Relaxed structures from a DFT study of the aqueous cleavage of the Si-Ge bond of SiH2(GeH3)-GeH3 (a cluster model of SiGe) by water (helped by NH3); 3 further explicit waters

They can include metastable forms and fragments. Learned potentials proposed many of the starting structures.

The reactants' complex (2 Ge, 19 H, 1 N, 4 O and 1 Si atoms, singlet), relaxed in B3LYP-D4 in a continuum of water:
27
pbc="F F F"
Ge -1.694 -1.957 1.005
Si 0.565 -1.243 1.318
Ge 2.018 -2.559 -0.05
O -0.213 -0.092 -2.253
N -1.89 1.86 1.865
O 1.457 2.925 -0.816
O 2.435 0.617 -2.135
O -1.188 1.975 -0.747
H -1.802 -3.478 1.25
H -2.156 -1.677 -0.44
H -2.67 -1.251 1.969
H 0.947 -1.413 2.746
H 0.705 0.195 0.976
H 3.391 -1.875 -0.236
H 1.404 -2.779 -1.447
H 2.253 -3.943 0.592
H -0.633 0.59 -1.672
H -0.543 -0.943 -1.93
H -1.049 1.819 2.445
H -2.425 2.673 2.179
H -2.444 1.032 2.098
H 1.895 2.161 -1.25
H 0.511 2.658 -0.781
H 2.94 0.034 -1.55
H 1.523 0.234 -2.159
H -1.483 1.925 0.224
H -1.856 2.511 -1.2

The products' complex (2 Ge, 19 H, 1 N, 4 O and 1 Si atoms, singlet), relaxed in B3LYP-D4 in a continuum of water:
27
pbc="F F F"
Ge 3.114 0.062 -0.166
Si 1.567 -1.073 1.281
Ge -0.095 -1.018 -2.935
O -0.558 1.049 3.583
N -0.468 1.702 -0.248
O 0.162 -0.285 1.401
O -2.152 -1.389 0.788
O -2.945 0.501 -1.014
H 3.467 1.474 0.365
H 2.559 0.266 -1.596
H 4.454 -0.7 -0.316
H 2.253 -1.217 2.604
H 1.408 -2.465 0.755
H -0.111 -1.393 -1.448
H -0.025 0.511 -3.08
H 1.133 -1.651 -3.613
H -0.246 0.547 2.775
H 0.202 1.586 3.849
H -0.521 2.601 0.239
H 0.192 1.779 -1.028
H -1.407 1.439 -0.614
H -1.376 -1.539 -3.613
H -2.764 -0.213 -0.348
H -1.261 -1.006 1.058
H -0.153 0.924 0.427
H -3.758 0.931 -0.711
H -2.672 -1.425 1.605

An intermediate (2 Ge, 19 H, 1 N, 4 O and 1 Si atoms, singlet), relaxed in B3LYP-D4 in a continuum of water:
27
pbc="F F F"
Ge -1.019 -1.306 0.041
Si -1.889 0.922 0.099
Ge -4.267 -0.103 0.642
O -0.248 1.666 -0.247
N 2.964 -1.047 0.966
O 3.226 -0.665 -1.796
O 1.05 0.824 -2.454
O 1.467 1.156 1.77
H -1.119 -1.948 1.447
H -1.878 -2.194 -0.892
H 0.45 -1.483 -0.419
H -2.534 1.52 -1.104
H -2.043 1.646 1.394
H -5.015 -1.018 -0.406
H -4.486 -0.959 1.951
H -5.373 1.005 0.864
H 2.484 -1.928 1.176
H -0.285 2.634 -0.31
H 3.085 -0.954 -0.074
H 3.881 -1.048 1.425
H 2.388 -0.24 1.319
H 2.435 -0.124 -2.061
H 3.151 -1.487 -2.304
H 1.268 1.62 -2.961
H 0.57 1.153 -1.644
H 0.83 1.359 1.03
H 0.908 1.001 2.547

An intermediate (2 Ge, 19 H, 1 N, 4 O and 1 Si atoms, singlet), relaxed in B3LYP-D4 in a continuum of water:
27
pbc="F F F"
Ge -1.943 -1.508 -0.095
Si -0.655 -1.662 1.917
Ge 1.827 -2.273 -1.372
O 1.393 1.36 1.385
N 1.024 1.49 -1.423
O -1.185 2.363 1.503
O 0.954 -1.313 1.65
O -1.627 2.479 -1.2
H -1.44 -0.365 -0.995
H -1.883 -2.817 -0.91
H -3.427 -1.235 0.239
H -1.124 -0.667 2.913
H -0.806 -3.018 2.51
H 1.365 -1.182 -2.457
H 3.287 -2.467 -1.992
H 1.171 -3.502 -2.152
H 2.12 1.707 1.923
H -0.265 2.009 1.543
H 1.087 0.531 -1.801
H 1.305 1.48 -0.418
H 0.039 1.84 -1.481
H -2.232 1.763 -1.45
H -1.722 1.723 1.995
H 1.319 -1.66 0.769
H 1.344 0.389 1.571
H 1.648 2.104 -1.957
H -1.574 2.429 -0.213
